Relaxed structures from a DFT study of one added water molecule (whole or as two hydroxyls) in amorphous InGaZnO4 (cooled at 270 K/ps)

They can include metastable forms and reference structures, such as a clean host or a free molecule. Learned potentials proposed many of the starting structures, and made any amorphous part.

A periodic cell (24 Ga, 2 H, 24 In, 97 O and 24 Zn atoms), relaxed in r2SCAN:
171
Lattice="13.0094 0 0 0 13.0094 0 0 0 13.0094" pbc="T T T"
O 7.368 2.565 0.003
In 0.691 12.098 0.042
Ga 3.738 0.805 0.084
O 6.832 10.174 0.134
O 8.859 7.899 0.196
Ga 8.218 11.385 0.4
O 3.309 2.554 0.559
O 3.328 5.971 0.576
O 11.96 3.526 0.676
Zn 3.797 8.07 0.652
O 12.814 10.079 0.725
In 5.412 5.615 0.8
O 11.717 12.613 1.027
O 7.516 5.379 1.062
Zn 10.646 7.382 1.101
O 8.492 0.027 1.216
O 5.568 7.582 1.516
O 4.219 12.798 1.534
In 7.344 8.751 1.591
In 10.919 10.724 1.71
O 0.881 6.945 1.91
Ga 10.942 4.18 1.974
O 1.355 12.236 1.955
In 7.32 3.363 2.052
O 10.203 5.832 2.135
Zn 0.393 8.838 2.057
O 8.702 10.399 2.103
O 3.508 9.184 2.195
O 5.107 4.149 2.299
O 9.543 2.998 2.439
O 11.218 8.708 2.421
In 2.962 11.133 2.388
In 3.185 2.976 2.55
Zn 2.632 6.075 2.452
O 1.199 1.931 2.671
In 12.76 0.313 2.795
Zn 7.915 0.282 3.012
O 6.616 1.725 2.992
Zn 8.545 6.015 2.988
In 5.093 0.386 3.366
Ga 4.759 8.371 3.394
O 2.004 4.461 3.452
O 12.142 4.452 3.497
O 6.481 8.977 3.524
Zn 0.183 6.212 3.563
O 1.093 9.828 3.588
O 11.334 11.637 3.619
O 4.115 6.624 3.676
Ga 0.431 3.155 3.773
O 7.533 4.617 3.752
Zn 7.551 10.517 3.857
O 6.606 12.15 3.89
Ga 10.06 2.236 4.036
Zn 5.607 5.17 4.033
O 11.847 1.798 4.063
O 8.859 7.709 4.065
Ga 10.655 8.232 4.116
O 3.627 11.983 4.146
O 3.655 1.778 4.244
O 9.224 0.657 4.403
O 11.765 6.9 4.66
Zn 2.305 0.388 4.753
O 0.513 12.819 4.813
Ga 2.047 8.863 4.855
Ga 10.081 12.103 4.93
O 1.499 7.118 4.977
O 3.898 9.114 4.997
Zn 10.931 5.175 5.126
In 12.825 10.876 5.107
O 9.876 3.456 5.42
Zn 3.243 6.136 5.427
O 11.184 9.523 5.37
O 8.685 10.996 5.358
O 1.03 2.645 5.511
O 4.593 4.435 5.544
O 6.603 6.163 5.62
H 7.503 0.764 5.737
Zn 8.081 4.391 5.652
Ga 8.05 7.278 5.727
In 3.097 3.117 5.833
Zn 12.414 1.052 5.934
In 3.949 11.097 6.014
O 9.319 6.001 6.224
O 1.368 9.965 6.213
H 11.219 8.99 6.252
Zn 13.001 7.136 6.434
O 11.213 12.453 6.359
O 7.194 0.436 6.595
Ga 7.485 11.571 6.65
O 2.856 12.782 6.562
O 2.183 4.923 6.685
O 5.885 10.698 6.717
O 12.12 5.27 6.751
O 7.061 3.512 7.064
O 4.279 6.847 7.136
O 7.437 8.391 7.068
In 0.435 3.801 7.218
Zn 10.178 2.992 7.283
In 5.704 5.12 7.26
In 5.274 8.683 7.298
O 11.441 7.998 7.382
O 12.062 2.244 7.504
O 3.548 9.914 7.745
O 2.858 2.261 7.804
O 1.22 7.693 7.948
In 10.603 6.125 7.983
Zn 10.117 12.612 7.969
Ga 1.624 9.499 8.065
Ga 2.538 0.453 8.177
O 8.576 11.437 8.167
O 9.521 1.471 8.33
In 7.466 1.894 8.271
In 2.596 6.229 8.343
O 12.953 10.397 8.5
O 9.655 4.324 8.617
O 4.305 4.647 8.911
Zn 11.74 8.923 8.972
O 1.312 4.417 9.098
O 6.972 5.821 9.081
In 7.755 7.937 9.072
O 0.994 0.309 9.196
Ga 2.956 3.43 9.206
Zn 11.35 1.742 9.343
O 6.607 0.412 9.386
O 5.677 8.269 9.446
O 3.674 12.721 9.383
O 9.592 7.218 9.483
Zn 3.824 10.743 9.539
Ga 12.905 11.871 9.56
O 11.223 12.748 9.668
Ga 8.318 4.661 9.804
O 11.954 5.931 9.812
O 2.213 9.722 9.9
In 7.626 11.627 9.968
O 7.231 3.156 10.153
In 5.241 6.141 10.328
O 3.202 6.686 10.319
Ga 5.131 0.055 10.382
Ga 0.025 4.612 10.465
O 7.982 9.552 10.518
O 5.527 11.187 10.512
O 12.039 3.06 10.589
O 2.721 2.668 10.813
O 11.219 8.732 10.823
Zn 1.513 1.137 10.975
Ga 10.754 6.726 10.958
Ga 2.588 8.307 11.002
O 9.118 5.448 11.35
O 12.764 11.275 11.322
In 5.993 9.243 11.445
Ga 6.15 2.858 11.639
Zn 9.518 9.242 11.675
O 5.126 1.242 11.788
O 8.162 12.537 11.756
O 5.102 4.419 11.896
O 6.449 6.981 11.877
Zn 12.731 9.313 11.933
In 10.996 12.53 11.881
O 12.887 0.931 12.04
O 1.012 4.909 11.982
O 4.032 8.899 12
O 10.161 1.456 12.077
O 1.198 8.094 12.131
O 2.482 12.881 12.157
Ga 11.779 2.405 12.328
In 2.914 4.193 12.307
Ga 8.072 6.312 12.565
O 11.561 6.704 12.614
Ga 8.479 1.127 12.743
O 9.963 10.825 12.724
Zn 0.485 6.486 12.982

A periodic cell (24 Ga, 2 H, 24 In, 97 O and 24 Zn atoms), relaxed in HSE06:
171
Lattice="13.0094 0 0 0 13.0094 0 0 0 13.0094" pbc="T T T"
O 7.371 2.557 0
Ga 3.746 0.838 0.076
O 6.823 10.188 0.11
In 0.694 12.086 0.065
O 8.831 7.901 0.201
Ga 8.209 11.399 0.388
O 3.292 2.571 0.567
O 3.329 5.967 0.571
Zn 3.818 8.089 0.639
O 11.935 3.528 0.664
O 12.776 10.068 0.721
In 5.392 5.599 0.824
O 7.482 5.359 1.032
Zn 10.617 7.374 1.105
O 11.743 12.603 1.051
O 8.496 0.033 1.202
O 5.569 7.574 1.487
O 4.252 12.862 1.541
In 7.316 8.773 1.558
In 10.905 10.723 1.709
O 0.876 6.945 1.911
In 7.338 3.373 2.043
Ga 10.938 4.174 1.977
O 1.368 12.165 1.971
O 10.183 5.816 2.128
Zn 0.365 8.839 2.06
O 8.69 10.404 2.076
O 3.532 9.238 2.168
O 5.086 4.142 2.308
In 3.075 11.201 2.335
Zn 2.628 6.074 2.446
O 11.175 8.71 2.427
O 9.547 2.998 2.452
In 3.173 2.974 2.555
O 1.204 1.902 2.688
In 12.785 0.282 2.813
Zn 7.922 0.301 2.995
O 6.629 1.751 2.991
Zn 8.553 6.023 3.022
In 5.114 0.433 3.393
O 1.988 4.451 3.424
Ga 4.742 8.391 3.383
O 12.139 4.432 3.496
O 6.468 8.987 3.479
Zn 0.182 6.2 3.562
O 1.017 9.77 3.622
O 11.326 11.623 3.622
O 7.525 4.619 3.739
O 4.119 6.64 3.665
Ga 0.427 3.136 3.772
Zn 7.54 10.523 3.841
O 6.602 12.16 3.836
Ga 10.071 2.231 4.041
Zn 5.601 5.153 4.039
O 11.854 1.779 4.061
O 8.858 7.699 4.107
Ga 10.652 8.228 4.128
O 3.654 12.002 4.138
O 3.654 1.793 4.251
O 9.23 0.655 4.393
O 11.763 6.893 4.652
Zn 2.313 0.371 4.768
O 0.513 12.794 4.825
Ga 2.024 8.856 4.861
Ga 10.077 12.102 4.928
O 1.506 7.103 4.987
O 3.868 9.131 4.966
Zn 10.935 5.171 5.142
In 12.82 10.85 5.089
O 8.671 11.008 5.347
O 9.87 3.446 5.422
Zn 3.254 6.146 5.432
O 11.177 9.514 5.386
O 1.04 2.656 5.512
O 4.58 4.441 5.556
O 6.634 6.117 5.647
H 7.552 0.747 5.744
Zn 8.07 4.381 5.656
In 3.096 3.121 5.843
Ga 8.061 7.255 5.764
Zn 12.402 1.036 5.936
In 3.961 11.084 5.993
O 9.334 5.987 6.244
O 1.354 9.96 6.22
H 11.218 8.984 6.258
Zn 13.004 7.125 6.444
O 11.19 12.46 6.361
O 7.209 0.429 6.589
O 2.886 12.767 6.568
O 2.19 4.914 6.701
O 5.892 10.68 6.686
Ga 7.487 11.564 6.655
O 12.12 5.262 6.764
O 7.046 3.499 7.077
O 4.297 6.854 7.137
O 7.431 8.364 7.093
In 0.437 3.803 7.213
Zn 10.185 3.001 7.292
In 5.7 5.11 7.27
In 5.283 8.688 7.332
O 11.443 7.983 7.391
O 12.07 2.25 7.503
O 3.561 9.917 7.726
O 2.876 2.256 7.804
O 1.243 7.687 7.945
In 10.609 6.121 7.996
Zn 10.113 12.617 7.983
Ga 1.628 9.494 8.059
Ga 2.557 0.451 8.175
O 8.567 11.443 8.175
O 9.519 1.479 8.334
In 7.471 1.892 8.272
In 2.613 6.229 8.335
O 12.962 10.391 8.523
O 9.649 4.332 8.624
O 4.296 4.651 8.912
Zn 11.732 8.929 8.969
O 1.303 4.407 9.091
O 6.958 5.817 9.093
In 7.753 7.923 9.092
O 1.016 0.293 9.197
Ga 2.947 3.432 9.202
Zn 11.36 1.738 9.341
O 6.612 0.416 9.377
O 5.686 8.278 9.444
O 3.68 12.739 9.399
O 9.587 7.211 9.483
Zn 3.825 10.761 9.521
Ga 12.918 11.869 9.568
O 11.239 12.745 9.677
Ga 8.316 4.666 9.81
O 11.942 5.916 9.827
O 2.233 9.722 9.879
In 7.623 11.629 9.969
O 7.235 3.161 10.159
In 5.238 6.143 10.333
O 3.218 6.705 10.295
Ga 5.148 0.063 10.381
Ga 0.028 4.606 10.466
O 7.977 9.558 10.509
O 5.534 11.195 10.496
O 12.047 3.052 10.597
O 2.709 2.681 10.813
O 11.202 8.736 10.82
Zn 1.52 1.123 10.984
Ga 10.747 6.725 10.962
Ga 2.594 8.316 10.989
O 12.786 11.285 11.334
O 9.103 5.465 11.352
In 5.991 9.252 11.427
Ga 6.156 2.873 11.642
Zn 9.511 9.261 11.675
O 5.121 1.261 11.776
O 6.454 7.005 11.839
O 8.109 12.544 11.754
O 5.097 4.425 11.901
Zn 12.72 9.308 11.931
In 11.035 12.532 11.894
O 1.023 4.919 11.971
O 4.036 8.911 11.981
O 12.887 0.925 12.054
O 10.167 1.429 12.079
O 1.2 8.101 12.107
O 2.48 12.889 12.198
Ga 11.776 2.397 12.328
In 2.91 4.195 12.309
Ga 8.044 6.32 12.561
O 11.555 6.732 12.615
Ga 8.477 1.122 12.729
O 9.959 10.859 12.713
Zn 0.483 6.499 12.972

A periodic cell (24 Ga, 24 In, 96 O and 24 Zn atoms), relaxed in r2SCAN:
168
Lattice="13.0094 0 0 0 13.0094 0 0 0 13.0094" pbc="T T T"
Ga 3.761 0.823 0.005
O 7.355 2.582 0.119
O 6.842 10.216 0.079
O 8.885 7.926 0.231
Ga 8.221 11.435 0.397
O 3.321 2.567 0.489
O 3.301 5.989 0.587
Zn 3.807 8.096 0.605
O 11.882 3.54 0.697
O 12.817 10.078 0.678
In 5.381 5.61 0.819
O 11.761 12.637 0.926
O 7.466 5.396 1.147
O 8.473 0.061 1.249
Zn 10.661 7.419 1.202
O 5.562 7.588 1.466
In 7.339 8.785 1.521
O 4.236 12.885 1.5
In 10.945 10.76 1.671
O 0.888 6.984 1.925
O 1.405 12.273 1.899
Ga 10.906 4.21 2.022
Zn 0.39 8.888 2.054
O 3.575 9.223 2.147
O 8.722 10.418 2.053
In 7.357 3.44 2.163
O 10.118 5.849 2.163
O 5.094 4.078 2.258
In 2.999 11.164 2.378
In 3.106 2.925 2.477
Zn 2.594 6.071 2.465
O 11.256 8.758 2.474
O 1.133 2.033 2.551
O 9.508 3.057 2.562
In 12.804 0.351 2.741
Zn 7.978 0.29 3.115
O 6.736 1.813 3.184
Zn 8.577 6.141 3.192
In 5.147 0.483 3.294
Ga 4.799 8.358 3.33
O 2.072 4.444 3.494
O 12.147 4.543 3.51
O 6.529 8.943 3.46
O 1.219 9.864 3.534
O 11.478 11.774 3.467
Zn 0.119 6.34 3.58
O 4.122 6.618 3.661
O 6.56 12.137 3.736
Ga 0.413 3.197 3.763
Zn 7.521 10.544 3.775
Zn 5.444 5.096 3.922
O 11.9 1.852 4.032
O 7.398 4.854 3.953
Ga 10.083 2.13 4.072
O 3.737 11.985 4.12
O 3.658 1.801 4.204
O 8.945 7.804 4.225
Ga 10.714 8.465 4.259
O 9.384 0.494 4.391
O 11.738 7.009 4.731
Zn 2.427 0.334 4.814
Ga 2.112 8.877 4.835
O 0.623 12.85 4.785
Ga 10.245 11.86 4.912
O 1.487 7.154 4.956
O 3.971 9.081 4.966
In 12.941 10.9 5.033
Zn 10.927 5.212 5.133
O 8.69 10.935 5.237
O 11.147 9.915 5.25
O 9.89 3.397 5.423
Zn 3.178 6.159 5.433
O 1.048 2.641 5.471
O 4.663 4.511 5.568
Zn 8.118 4.251 5.701
In 3.118 3.176 5.761
Zn 12.471 1.05 5.882
Ga 8.254 7.384 5.908
In 4.224 11.078 5.942
O 1.414 9.953 6.181
O 9.256 5.868 6.251
O 6.505 6.947 6.268
O 11.292 12.5 6.327
Zn 12.898 7.233 6.456
O 6.108 10.351 6.644
O 3.105 12.753 6.558
O 2.171 4.894 6.672
O 12.093 5.206 6.748
Ga 7.948 10.474 6.809
O 6.993 3.505 7.074
In 0.459 3.773 7.189
O 4.064 6.775 7.162
In 5.188 8.492 7.166
O 8.356 8.702 7.23
Zn 10.276 2.964 7.264
In 5.71 5.194 7.301
O 12.115 2.213 7.516
O 11.343 7.845 7.487
O 2.853 2.273 7.741
O 3.632 9.947 7.652
Zn 10.185 12.657 7.88
O 1.172 7.736 7.953
Ga 1.683 9.527 8.017
Ga 2.619 0.451 8.128
In 10.617 6.008 8.056
O 8.685 11.466 8.16
O 9.542 1.466 8.301
In 2.471 6.211 8.388
O 12.996 10.384 8.485
In 7.66 2.266 8.592
O 9.576 4.217 8.657
O 4.348 4.625 8.94
Zn 11.775 8.934 8.9
O 1.062 0.276 9.134
O 1.315 4.414 9.098
O 6.966 5.84 9.1
In 7.778 7.947 9.092
Ga 2.989 3.419 9.162
O 6.71 0.554 9.271
Zn 11.421 1.727 9.348
O 5.708 8.286 9.34
Zn 3.934 10.793 9.423
O 3.755 12.781 9.367
Ga 12.939 11.868 9.523
O 9.415 6.849 9.634
O 11.261 12.762 9.635
O 2.327 9.766 9.82
Ga 8.455 4.933 9.946
O 11.939 5.895 9.886
In 7.71 11.726 9.93
Ga 5.245 0.15 10.295
In 5.251 6.16 10.341
O 3.21 6.697 10.318
O 7.334 3.365 10.355
O 5.631 11.266 10.411
Ga 0.043 4.589 10.487
O 8.019 9.593 10.472
O 12.032 3.066 10.597
O 2.72 2.684 10.777
O 11.147 8.682 10.757
Zn 1.538 1.133 10.922
Ga 2.625 8.36 10.949
Ga 10.784 6.714 11.063
O 12.778 11.259 11.279
In 6.033 9.303 11.37
O 9.252 5.379 11.619
O 5.175 1.298 11.737
Ga 6.179 2.93 11.745
Zn 9.508 9.258 11.693
O 6.554 7.012 11.82
O 8.121 12.61 11.757
In 11.028 12.553 11.847
O 5.094 4.47 11.93
O 4.093 8.9 11.941
Zn 12.678 9.281 11.897
O 12.912 0.959 11.985
O 1.008 4.925 12.004
O 10.158 1.471 12.074
O 1.222 8.137 12.062
O 2.505 12.881 12.104
Ga 11.778 2.41 12.343
In 2.914 4.218 12.27
Ga 8.097 6.315 12.672
O 11.633 6.853 12.695
O 9.956 10.871 12.681
Ga 8.491 1.17 12.793
Zn 0.549 6.544 12.984
In 0.717 12.089 13.002

A periodic cell (24 Ga, 2 H, 24 In, 97 O and 24 Zn atoms), relaxed in r2SCAN:
171
Lattice="13.0094 0 0 0 13.0094 0 0 0 13.0094" pbc="T T T"
Zn 0.57 6.562 0.03
In 0.684 11.999 0.026
Ga 3.788 0.752 0.067
O 7.312 2.591 0.124
O 6.814 10.232 0.06
O 8.856 7.947 0.246
Ga 8.197 11.438 0.344
O 3.325 2.512 0.505
O 11.85 3.601 0.605
O 3.271 6.023 0.604
Zn 3.827 8.175 0.631
In 5.34 5.65 0.831
O 12.759 10.028 0.758
O 11.707 12.576 1.004
O 8.397 0.062 1.19
O 7.411 5.414 1.177
Zn 10.634 7.401 1.219
O 5.554 7.62 1.498
In 7.312 8.819 1.526
O 4.275 12.843 1.573
In 10.882 10.697 1.723
O 1.412 12.295 1.886
Ga 10.874 4.202 1.965
O 0.858 6.984 1.984
O 10.06 5.825 2.132
O 8.677 10.463 2.06
In 7.309 3.461 2.156
Zn 0.375 8.883 2.17
O 3.605 9.262 2.192
O 5.038 4.107 2.269
O 1.103 2.02 2.51
In 3.078 2.931 2.483
O 9.473 3.03 2.477
Zn 2.597 6.116 2.487
O 11.222 8.695 2.541
In 2.953 11.169 2.496
In 12.784 0.305 2.732
Zn 7.921 0.322 3.012
O 6.674 1.812 3.132
Zn 8.559 6.098 3.221
In 5.124 0.479 3.385
O 12.104 4.457 3.446
Ga 4.811 8.406 3.39
O 2.031 4.466 3.483
O 6.545 9.005 3.472
O 1.274 9.95 3.549
Zn 0.142 6.234 3.635
O 11.404 11.614 3.583
Ga 0.37 3.157 3.722
O 4.114 6.666 3.687
Zn 7.557 10.579 3.833
Zn 5.41 5.121 3.937
O 11.847 1.777 4.017
Ga 10.047 2.171 4.019
O 7.356 4.829 3.966
O 6.645 12.227 4.014
O 3.616 1.822 4.225
O 3.754 12.019 4.212
O 9.286 0.555 4.333
O 8.959 7.736 4.284
Ga 10.762 8.261 4.3
O 0.605 12.839 4.706
O 11.701 6.725 4.795
Zn 2.401 0.358 4.875
O 1.465 7.273 4.949
Ga 2.163 8.977 4.868
Ga 10.154 12.061 4.894
O 4.021 9.148 5.027
In 12.901 10.928 5.121
Zn 10.844 5.057 5.197
O 8.91 10.754 5.232
O 1.017 2.648 5.425
O 9.793 3.349 5.387
Zn 3.121 6.233 5.442
O 11.749 9.286 5.422
O 4.58 4.58 5.575
H 6.416 12.782 5.594
In 3.054 3.241 5.733
Zn 8.049 4.175 5.737
Zn 12.501 1 5.847
Ga 8.239 7.316 5.959
In 4.325 11.255 6.092
O 1.467 10.041 6.217
O 5.741 0.042 6.291
O 9.168 5.787 6.343
O 6.469 6.962 6.303
Zn 12.789 7.741 6.33
O 11.317 12.385 6.298
O 2.048 4.957 6.636
O 6.219 10.274 6.637
O 2.803 12.684 6.645
Ga 8.058 10.377 6.814
O 11.655 4.572 6.949
O 6.858 3.515 7.074
In 5.153 8.519 7.139
H 6.164 0.159 7.163
In 0.463 3.717 7.21
O 4.001 6.814 7.175
Zn 10.448 2.922 7.307
In 5.651 5.217 7.323
O 8.455 8.626 7.271
O 12.299 1.982 7.529
O 11.341 7.641 7.615
O 3.689 10.028 7.708
O 2.692 2.334 7.755
O 9.401 1.417 7.865
O 1.12 7.844 7.949
Zn 10.217 12.703 7.898
Ga 1.711 9.603 8.028
In 10.515 5.866 8.134
O 8.735 11.442 8.138
Ga 2.497 0.511 8.181
In 2.37 6.275 8.361
O 12.951 10.345 8.493
In 7.746 2.367 8.567
O 9.383 4.08 8.764
Zn 11.825 8.812 8.943
O 4.279 4.664 8.953
O 6.685 0.573 9.138
O 1.284 4.472 9.107
In 7.742 7.917 9.1
Ga 2.938 3.462 9.191
O 6.894 5.837 9.151
O 0.971 0.275 9.282
Zn 12.137 1.496 9.379
O 5.681 8.3 9.355
O 3.713 12.878 9.372
Zn 3.902 10.874 9.479
Ga 12.908 11.752 9.605
O 9.345 6.788 9.699
O 11.266 12.736 9.656
O 2.287 9.864 9.851
In 7.696 11.743 9.863
Ga 8.36 4.919 10.043
O 11.852 5.805 9.962
Ga 5.255 0.214 10.244
O 3.149 6.785 10.275
O 7.248 3.335 10.389
In 5.173 6.207 10.351
O 7.988 9.606 10.45
O 5.62 11.326 10.394
Ga 0.055 4.593 10.536
O 12.194 2.979 10.596
O 2.677 2.699 10.798
O 11.102 8.636 10.775
Ga 2.584 8.425 10.96
Zn 1.589 1.115 11.071
Ga 10.728 6.673 11.12
In 6.006 9.332 11.341
O 12.708 11.184 11.35
O 5.159 1.274 11.749
O 9.203 5.362 11.706
Zn 9.467 9.254 11.668
O 8.148 12.626 11.691
Ga 6.106 2.935 11.772
O 6.496 7.019 11.855
O 4.068 8.944 11.944
In 10.979 12.539 11.882
O 12.887 0.887 12.041
O 5.037 4.483 11.954
O 1.025 4.958 12.039
Zn 12.579 9.182 11.998
O 10.152 1.463 12.117
O 1.211 8.166 12.098
O 2.515 12.814 12.171
Ga 11.774 2.385 12.33
In 2.9 4.197 12.328
Ga 8.045 6.339 12.713
O 11.645 6.903 12.718
O 9.925 10.846 12.693
Ga 8.451 1.199 12.752

A periodic cell (24 Ga, 2 H, 24 In, 97 O and 24 Zn atoms), relaxed in HSE06:
171
Lattice="13.0094 0 0 0 13.0094 0 0 0 13.0094" pbc="T T T"
Zn 0.564 6.567 0.016
O 6.819 10.234 0.042
In 0.683 12.007 0.043
Ga 3.784 0.767 0.081
O 7.318 2.582 0.112
O 8.832 7.942 0.255
Ga 8.195 11.445 0.337
O 3.306 2.521 0.524
O 11.821 3.589 0.604
O 3.275 6.005 0.594
Zn 3.883 8.212 0.619
O 12.744 10.031 0.758
In 5.319 5.627 0.85
O 11.721 12.574 1.021
O 7.378 5.374 1.126
O 8.389 0.063 1.181
Zn 10.612 7.387 1.218
O 5.573 7.603 1.471
In 7.301 8.835 1.507
O 4.264 12.857 1.585
In 10.879 10.702 1.722
O 1.404 12.262 1.902
Ga 10.866 4.195 1.972
O 0.855 6.987 1.979
O 8.676 10.467 2.044
In 7.317 3.461 2.143
O 10.042 5.812 2.138
Zn 0.364 8.881 2.166
O 3.64 9.29 2.181
O 5.02 4.1 2.28
O 1.107 2.003 2.531
In 3.064 2.936 2.498
O 9.472 3.03 2.496
Zn 2.602 6.125 2.469
O 11.203 8.697 2.535
In 2.963 11.174 2.509
In 12.794 0.295 2.748
Zn 7.917 0.343 3.006
O 6.657 1.819 3.099
Zn 8.576 6.099 3.266
In 5.121 0.488 3.382
Ga 4.809 8.414 3.393
O 6.541 9.011 3.441
O 12.097 4.436 3.451
O 2.006 4.474 3.454
O 1.283 9.934 3.549
Zn 0.161 6.21 3.632
O 11.401 11.604 3.587
Ga 0.369 3.145 3.73
O 4.127 6.671 3.674
Zn 7.549 10.588 3.823
Zn 5.407 5.101 3.942
O 11.853 1.764 4.025
Ga 10.059 2.169 4.029
O 7.358 4.818 3.955
O 6.639 12.243 4.002
O 3.615 1.83 4.23
O 3.759 12.023 4.216
O 9.297 0.552 4.316
O 8.969 7.733 4.314
Ga 10.771 8.254 4.293
O 0.603 12.824 4.72
O 11.716 6.725 4.781
Zn 2.404 0.351 4.889
O 1.484 7.264 4.942
Ga 2.162 8.969 4.874
Ga 10.15 12.057 4.894
O 4.015 9.152 5.016
In 12.907 10.911 5.096
Zn 10.861 5.057 5.215
O 8.889 10.771 5.238
O 1.034 2.658 5.431
O 9.802 3.338 5.399
Zn 3.131 6.225 5.438
O 11.749 9.287 5.412
O 4.578 4.57 5.585
H 6.413 12.774 5.572
Zn 8.059 4.173 5.737
In 3.069 3.224 5.761
Zn 12.487 0.984 5.857
Ga 8.252 7.317 5.988
In 4.329 11.245 6.086
O 1.453 10.033 6.215
O 5.754 0.024 6.281
O 9.181 5.785 6.341
O 6.485 6.959 6.333
Zn 12.785 7.741 6.33
O 11.293 12.39 6.302
O 2.065 4.939 6.648
O 6.212 10.261 6.62
O 2.829 12.686 6.657
Ga 8.047 10.379 6.817
O 11.668 4.584 6.964
H 6.181 0.147 7.145
O 6.864 3.527 7.085
In 0.465 3.724 7.201
O 4.013 6.815 7.167
In 5.16 8.516 7.154
Zn 10.443 2.931 7.324
In 5.65 5.219 7.329
O 8.448 8.634 7.288
O 12.303 1.997 7.528
O 11.348 7.634 7.624
O 3.692 10.025 7.691
O 2.721 2.327 7.765
O 9.396 1.431 7.909
O 1.144 7.831 7.926
Zn 10.198 12.707 7.91
Ga 1.707 9.591 8.024
In 10.523 5.868 8.144
O 8.704 11.452 8.142
Ga 2.513 0.509 8.189
In 2.386 6.273 8.35
O 12.956 10.336 8.517
In 7.732 2.37 8.572
O 9.383 4.098 8.762
Zn 11.795 8.824 8.947
O 4.276 4.67 8.951
O 1.282 4.474 9.098
In 7.742 7.918 9.112
O 6.677 0.583 9.15
Ga 2.934 3.471 9.192
O 6.885 5.842 9.158
O 0.98 0.272 9.281
O 5.696 8.312 9.338
Zn 12.142 1.491 9.375
O 3.711 12.879 9.393
Zn 3.903 10.877 9.462
Ga 12.916 11.753 9.612
O 9.346 6.796 9.685
O 11.277 12.729 9.662
O 2.299 9.852 9.832
In 7.684 11.749 9.867
Ga 8.354 4.926 10.034
O 11.84 5.791 9.974
O 3.167 6.799 10.25
Ga 5.255 0.215 10.257
In 5.173 6.21 10.35
O 7.247 3.34 10.384
O 7.986 9.613 10.445
O 5.624 11.327 10.384
Ga 0.059 4.59 10.532
O 12.205 2.974 10.601
O 2.667 2.714 10.798
O 11.09 8.636 10.784
Ga 2.589 8.424 10.95
Zn 1.589 1.115 11.078
Ga 10.719 6.67 11.122
In 6.011 9.336 11.324
O 12.726 11.199 11.361
O 9.182 5.391 11.691
Zn 9.46 9.268 11.672
O 8.115 12.626 11.688
O 5.148 1.286 11.753
Ga 6.11 2.942 11.771
O 6.5 7.048 11.811
O 4.076 8.953 11.921
In 11.007 12.54 11.892
O 12.879 0.886 12.048
O 5.033 4.483 11.955
O 1.035 4.958 12.027
Zn 12.582 9.19 11.996
O 10.153 1.439 12.117
O 1.207 8.165 12.071
O 2.503 12.831 12.203
Ga 11.764 2.382 12.325
In 2.898 4.19 12.335
Ga 8.447 1.188 12.741
Ga 8.013 6.347 12.702
O 11.633 6.904 12.717
O 9.927 10.87 12.686
